Relaxed structures: I-42d CuGaS2(103) on Pnnm FeP2(010)

1 cell of CuGaS2(103) on 4 of FeP2(010), with [010] along [001]; the film is strained by +3.3% and +2.2% in the plane and −2.1% along its normal. The learned potential PET-MAD placed the film on the substrate, for up to three pairs of terminations. DFT then relaxed up to 6 Å on each side of the interface, with the rest of the substrate held and the rest of the film rigid, and the same atoms of each slab alone.

The interface (16 Cu, 32 Fe, 16 Ga, 64 P and 32 S atoms), relaxed in r2SCAN+rVV10:
160
Lattice="-5.4215 0 0 -2.7108 -9.8365 0 0 0 60.48" pbc="T T F"
P -5.42 -5.731 7.884
P -2.709 -5.731 7.884
P -5.42 -0.813 7.884
P -2.709 -0.813 7.884
Fe -6.778 -7.296 8.719
Fe -4.067 -7.296 8.719
Fe -4.067 -2.378 8.719
Fe -1.356 -2.378 8.719
P -5.421 -8.938 9.33
P -2.71 -8.938 9.33
P -5.421 -4.019 9.33
P -2.71 -4.019 9.33
P -6.777 -6.527 10.702
P -4.066 -6.527 10.702
P -4.066 -1.609 10.702
P -1.356 -1.609 10.702
Fe -5.421 -9.831 11.417
Fe -2.71 -9.831 11.417
Fe -5.421 -4.913 11.417
Fe -2.71 -4.913 11.417
P -6.776 -8.23 12.146
P -4.065 -8.23 12.146
P -4.065 -3.312 12.146
P -1.354 -3.312 12.146
P -5.421 -5.758 13.473
P -2.711 -5.758 13.473
P -5.421 -0.84 13.473
P -2.711 -0.84 13.473
Fe -6.777 -7.377 14.207
Fe -4.066 -7.377 14.207
Fe -4.066 -2.459 14.207
Fe -1.355 -2.459 14.207
P -5.421 -8.996 14.942
P -2.711 -8.996 14.942
P -5.421 -4.078 14.942
P -2.711 -4.078 14.942
P -6.777 -6.537 16.283
P -4.066 -6.537 16.283
P -4.066 -1.619 16.283
P -1.355 -1.619 16.283
Fe -5.421 -4.918 17.018
Fe -2.711 -4.918 17.018
Fe -2.711 0 17.018
Fe 0 0 17.018
P -6.777 -8.217 17.752
P -4.066 -8.217 17.752
P -4.066 -3.299 17.752
P -1.355 -3.299 17.752
P -5.421 -5.758 19.094
P -2.711 -5.758 19.094
P -5.421 -0.84 19.094
P -2.711 -0.84 19.094
Fe -6.777 -7.377 19.828
Fe -4.066 -7.377 19.828
Fe -4.066 -2.459 19.828
Fe -1.355 -2.459 19.828
P -5.421 -8.996 20.563
P -2.711 -8.996 20.563
P -5.421 -4.078 20.563
P -2.711 -4.078 20.563
P -6.777 -6.537 21.904
P -4.066 -6.537 21.904
P -4.066 -1.619 21.904
P -1.355 -1.619 21.904
Fe -5.421 -4.918 22.639
Fe -2.711 -4.918 22.639
Fe -2.711 0 22.639
Fe 0 0 22.639
P -6.777 -8.217 23.373
P -4.066 -8.217 23.373
P -4.066 -3.299 23.373
P -1.355 -3.299 23.373
P -5.429 -5.767 24.705
P -2.702 -5.771 24.698
P -5.424 -0.859 24.698
P -2.712 -0.852 24.712
Fe -4.065 -7.372 25.439
Fe -1.358 -2.454 25.441
Fe -6.772 -7.391 25.462
Fe -4.068 -2.468 25.47
P -2.722 -9.002 26.148
P -5.421 -8.999 26.178
P -5.434 -4.067 26.175
P -2.696 -4.068 26.159
P -4.043 -6.439 27.437
P -6.771 -6.484 27.533
P -1.36 -1.639 27.525
P -4.07 -1.599 27.565
Fe -5.399 -9.787 28.234
Fe -2.762 -9.794 28.153
Fe -5.416 -4.874 28.182
Fe -2.674 -4.839 28.159
P -4.077 -8.143 28.797
P -6.882 -8.257 28.899
P -4.07 -3.308 29.023
P -1.299 -3.259 29.063
S -4.493 -6.951 30.554
S -2.345 -0.627 30.91
Ga -6.179 -8.448 31.088
Ga -3.503 -2.637 31.277
S -2.178 -4.464 31.838
Cu -3.344 -6.284 32.432
S -7.649 -8.253 32.748
Cu -0.892 -0.354 32.745
S -4.903 -2.16 33.099
Ga -6.247 -3.992 33.565
S -4.936 -5.878 33.998
Ga -6.178 -7.776 34.422
S -4.888 -9.668 34.648
Cu -3.563 -1.699 34.957
S -2.179 -3.539 35.379
Cu -3.473 -5.421 35.736
S -2.198 -7.333 36.117
Ga -3.518 -9.216 36.458
S -4.915 -1.259 36.816
Ga -6.231 -3.137 37.181
S -4.906 -5.016 37.521
Cu -6.19 -6.913 37.892
S -4.903 -8.806 38.244
Cu -3.491 -0.867 38.595
S -2.198 -2.754 38.969
Ga -3.518 -4.636 39.31
S -2.204 -6.517 39.667
Ga -3.521 -8.394 40.033
S -4.906 -0.437 40.372
Cu -0.769 -2.334 40.744
S -4.903 -4.226 41.096
Cu -6.202 -6.124 41.447
S -4.908 -8.011 41.82
Ga -3.518 -0.057 42.161
S -2.204 -1.938 42.519
Ga -3.521 -3.815 42.885
S -2.196 -5.694 43.224
Cu -3.479 -7.591 43.595
S -7.614 -9.484 43.947
Cu -0.78 -1.545 44.298
S -4.908 -3.432 44.672
Ga -6.229 -5.315 45.013
S -4.915 -7.195 45.37
Ga -6.231 -9.072 45.736
S -2.196 -1.115 46.075
Cu -3.479 -3.012 46.447
S -2.192 -4.905 46.799
Cu -3.491 -6.803 47.15
S -7.619 -8.69 47.523
Ga -0.82 -0.733 47.847
S -4.906 -2.582 48.224
Ga -6.251 -4.447 48.598
S -4.889 -6.3 48.905
Cu -6.144 -8.205 49.296
S -2.186 -0.295 49.671
Cu -3.648 -2.156 50.136
S -2.198 -4.014 50.383
Ga -3.602 -5.853 50.785
S -2.29 -7.826 51
Ga -0.417 -0.115 51.085
Cu -5.794 -3.708 51.704
Cu -6.15 -6.838 52.058
S -4.806 -1.73 52.07
S -4.685 -5.431 52.677

The strained slab of I-42d CuGaS2(103) alone (16 Cu, 16 Ga and 32 S atoms), relaxed in r2SCAN+rVV10:
64
Lattice="-5.4215 0 0 -2.7108 -9.8365 0 0 0 35.84" pbc="T T F"
S -4.683 -6.819 6.66
S -2.168 -0.641 7.51
Ga -5.736 -8.356 7.65
S -2.228 -4.337 8.322
Cu -3.639 -6.259 8.567
Ga -3.168 -2.328 8.552
S -7.553 -8.124 9.027
Cu -0.805 -0.134 9.331
S -4.999 -2.062 9.794
Ga -6.236 -4.063 10.084
S -4.876 -5.862 10.487
Ga -6.242 -7.702 10.853
S -4.89 -9.57 11.186
Cu -3.494 -1.648 11.507
S -2.159 -3.523 11.899
Cu -3.479 -5.39 12.261
S -2.183 -7.277 12.635
Ga -3.503 -9.159 12.976
S -4.9 -1.203 13.334
Ga -6.216 -3.08 13.699
S -4.891 -4.959 14.039
Cu -6.175 -6.856 14.41
S -4.888 -8.749 14.762
Cu -3.476 -0.81 15.113
S -2.183 -2.697 15.487
Ga -3.503 -4.58 15.828
S -2.189 -6.46 16.185
Ga -3.506 -8.338 16.551
S -4.891 -0.38 16.89
Cu -0.754 -2.277 17.262
S -4.888 -4.17 17.613
Cu -6.187 -6.068 17.965
S -4.894 -7.955 18.338
Ga -3.503 -0.001 18.679
S -2.189 -1.881 19.037
Ga -3.506 -3.758 19.402
S -2.181 -5.637 19.742
Cu -3.464 -7.534 20.113
S -7.599 -9.427 20.465
Cu -0.765 -1.489 20.816
S -4.894 -3.376 21.19
Ga -6.214 -5.258 21.531
S -4.9 -7.138 21.888
Ga -6.216 -9.016 22.254
S -2.181 -1.058 22.593
Cu -3.464 -2.955 22.965
S -2.178 -4.848 23.317
Cu -3.476 -6.746 23.668
S -7.604 -8.633 24.041
Ga -0.805 -0.676 24.365
S -4.891 -2.525 24.742
Ga -6.236 -4.391 25.116
S -4.875 -6.243 25.423
Cu -6.129 -8.148 25.814
S -2.171 -0.238 26.189
Cu -3.633 -2.099 26.654
S -2.183 -3.957 26.901
Ga -3.587 -5.796 27.303
S -2.275 -7.769 27.518
Ga -0.402 -0.058 27.603
Cu -5.779 -3.652 28.222
Cu -6.135 -6.782 28.576
S -4.791 -1.673 28.588
S -4.67 -5.375 29.195

The interface (16 Cu, 32 Fe, 16 Ga, 64 P and 32 S atoms), relaxed in r2SCAN+rVV10:
160
Lattice="-5.4215 0 0 -2.7108 -9.8365 0 0 0 60.48" pbc="T T F"
P -5.42 -5.731 7.842
P -2.709 -5.731 7.842
P -5.42 -0.813 7.842
P -2.709 -0.813 7.842
Fe -6.778 -7.296 8.676
Fe -4.067 -7.296 8.676
Fe -4.067 -2.378 8.676
Fe -1.356 -2.378 8.676
P -5.421 -8.938 9.288
P -2.71 -8.938 9.288
P -5.421 -4.019 9.288
P -2.71 -4.019 9.288
P -6.777 -6.527 10.659
P -4.066 -6.527 10.659
P -4.066 -1.609 10.659
P -1.356 -1.609 10.659
Fe -5.421 -9.831 11.375
Fe -2.71 -9.831 11.375
Fe -5.421 -4.913 11.375
Fe -2.71 -4.913 11.375
P -6.776 -8.23 12.104
P -4.065 -8.23 12.104
P -4.065 -3.312 12.104
P -1.354 -3.312 12.104
P -5.421 -5.758 13.43
P -2.711 -5.758 13.43
P -5.421 -0.84 13.43
P -2.711 -0.84 13.43
Fe -6.777 -7.377 14.165
Fe -4.066 -7.377 14.165
Fe -4.066 -2.459 14.165
Fe -1.355 -2.459 14.165
P -5.421 -8.996 14.899
P -2.711 -8.996 14.899
P -5.421 -4.078 14.899
P -2.711 -4.078 14.899
P -6.777 -6.537 16.241
P -4.066 -6.537 16.241
P -4.066 -1.619 16.241
P -1.355 -1.619 16.241
Fe -5.421 -4.918 16.975
Fe -2.711 -4.918 16.975
Fe -2.711 0 16.975
Fe 0 0 16.975
P -6.777 -8.217 17.71
P -4.066 -8.217 17.71
P -4.066 -3.299 17.71
P -1.355 -3.299 17.71
P -5.421 -5.758 19.051
P -2.711 -5.758 19.051
P -5.421 -0.84 19.051
P -2.711 -0.84 19.051
Fe -6.777 -7.377 19.786
Fe -4.066 -7.377 19.786
Fe -4.066 -2.459 19.786
Fe -1.355 -2.459 19.786
P -5.421 -8.996 20.52
P -2.711 -8.996 20.52
P -5.421 -4.078 20.52
P -2.711 -4.078 20.52
P -6.777 -6.537 21.862
P -4.066 -6.537 21.862
P -4.066 -1.619 21.862
P -1.355 -1.619 21.862
Fe -5.421 -4.918 22.597
Fe -2.711 -4.918 22.597
Fe -2.711 0 22.597
Fe 0 0 22.597
P -6.777 -8.217 23.331
P -4.066 -8.217 23.331
P -4.066 -3.299 23.331
P -1.355 -3.299 23.331
P -5.434 -5.777 24.67
P -2.719 -5.765 24.679
P -5.435 -0.858 24.657
P -2.717 -0.842 24.671
Fe -6.791 -7.394 25.435
Fe -4.078 -7.379 25.413
Fe -4.075 -2.457 25.387
Fe -1.373 -2.463 25.394
P -2.736 -9.004 26.118
P -5.438 -4.076 26.118
P -2.722 -4.068 26.144
P -5.432 -8.998 26.163
P -4.087 -1.607 27.442
P -6.829 -6.51 27.545
P -4.067 -6.52 27.494
P -1.381 -1.642 27.486
Fe -2.747 -9.818 28.094
Fe -5.448 -4.882 28.094
Fe -5.449 -9.822 28.199
Fe -2.719 -4.825 28.188
P -4.091 -8.232 28.941
P -4.151 -3.253 28.893
P -6.853 -8.276 28.954
P -1.322 -3.25 29.009
S -2.904 -5.313 30.467
Cu -4.061 -7.131 30.806
S -2.833 -0.687 30.763
Cu -4.209 -2.422 30.925
Ga -6.769 -8.671 31.347
Ga -1.485 -4.973 32.137
S -5.671 -6.898 32.247
S -5.619 -3.085 32.504
Cu -1.576 -1.2 32.634
S -2.854 -9.224 33.078
Cu -3.966 -7.335 33.683
S -2.841 -5.345 33.978
Ga -4.194 -3.509 34.277
S -2.856 -1.635 34.562
Ga -6.924 -9.632 34.94
S -5.568 -7.777 35.369
Cu -6.85 -5.882 35.702
S -5.563 -3.989 36.054
Cu -1.44 -2.091 36.405
S -0.147 -0.204 36.778
Ga -4.178 -8.158 37.12
S -2.864 -6.278 37.477
Ga -4.18 -4.401 37.843
S -2.855 -2.522 38.182
Cu -4.139 -0.625 38.553
S -5.563 -8.568 38.905
Cu -6.861 -6.67 39.256
S -5.568 -4.783 39.63
Ga -1.467 -2.901 39.971
S -5.575 -1.021 40.328
Ga -4.18 -8.98 40.694
S -2.855 -7.101 41.033
Cu -4.139 -5.204 41.405
S -2.852 -3.311 41.757
Cu -4.15 -1.413 42.108
S -5.568 -9.363 42.481
Ga -6.889 -7.48 42.823
S -5.575 -5.6 43.18
Ga -1.47 -3.722 43.546
S -5.566 -1.843 43.885
Cu -4.139 -9.783 44.257
S -2.852 -7.89 44.608
Cu -4.151 -5.992 44.959
S -2.857 -4.105 45.333
Ga -4.178 -2.223 45.674
S -2.864 -0.343 46.031
Ga -6.891 -8.302 46.397
S -5.566 -6.423 46.736
Cu -1.428 -4.526 47.108
S -5.543 -2.668 47.468
Cu -1.434 -0.798 47.873
S -2.859 -8.713 48.184
Ga -4.202 -6.841 48.512
S -2.839 -4.998 48.873
Ga -4.193 -3.195 49.293
S -2.964 -1.201 49.57
Cu -6.919 -9.098 50.023
S -5.512 -7.267 50.337
Cu -1.631 -5.458 50.782
Ga -1.122 -1.466 50.805
S -5.621 -3.476 51.032
Ga -3.697 -7.506 51.724
S -2.837 -9.62 51.863
S -2.665 -5.955 52.712

The strained slab of I-42d CuGaS2(103) alone (16 Cu, 16 Ga and 32 S atoms), relaxed in r2SCAN+rVV10:
64
Lattice="-5.4215 0 0 -2.7108 -9.8365 0 0 0 35.84" pbc="T T F"
S -2.742 -4.558 6.639
Cu -4.204 -5.975 7.249
S -2.849 -0.864 7.261
Cu -3.842 -2.837 7.615
Ga -6.601 -9.084 8.236
S -5.772 -6.951 8.301
Ga -1.666 -4.979 8.542
S -5.666 -3.149 8.943
Cu -1.688 -1.3 9.194
S -2.945 -9.26 9.652
Cu -4.222 -7.322 10.007
S -2.945 -5.439 10.424
Ga -4.306 -3.586 10.739
S -2.965 -1.715 11.104
Ga -7.007 -9.701 11.489
S -5.658 -7.825 11.799
Cu -6.96 -5.947 12.182
S -5.673 -4.054 12.534
Cu -1.55 -2.156 12.884
S -0.257 -0.27 13.258
Ga -4.288 -8.224 13.599
S -2.974 -6.343 13.957
Ga -4.29 -4.466 14.322
S -2.965 -2.587 14.662
Cu -4.249 -0.69 15.033
S -5.673 -8.634 15.385
Cu -6.971 -6.736 15.736
S -5.678 -4.849 16.11
Ga -1.577 -2.966 16.451
S -5.685 -1.086 16.808
Ga -4.29 -9.045 17.174
S -2.965 -7.166 17.513
Cu -4.249 -5.269 17.885
S -2.962 -3.376 18.237
Cu -4.26 -1.478 18.588
S -5.678 -9.428 18.961
Ga -6.999 -7.545 19.302
S -5.685 -5.665 19.66
Ga -1.579 -3.788 20.026
S -5.676 -1.909 20.365
Cu -1.538 -0.012 20.736
S -2.962 -7.955 21.088
Cu -4.26 -6.057 21.439
S -2.967 -4.17 21.813
Ga -4.288 -2.288 22.154
S -2.974 -0.408 22.511
Ga -7.001 -8.367 22.877
S -5.676 -6.488 23.216
Cu -1.538 -4.591 23.588
S -5.654 -2.734 23.948
Cu -1.544 -0.863 24.353
S -2.969 -8.778 24.664
Ga -4.312 -6.906 24.992
S -2.949 -5.063 25.353
Ga -4.303 -3.26 25.772
S -3.074 -1.266 26.05
Cu -7.029 -9.163 26.503
S -5.622 -7.332 26.817
Cu -1.742 -5.523 27.262
Ga -1.232 -1.531 27.285
S -5.731 -3.541 27.512
Ga -3.807 -7.571 28.204
S -2.947 -9.685 28.343
S -2.775 -6.02 29.191
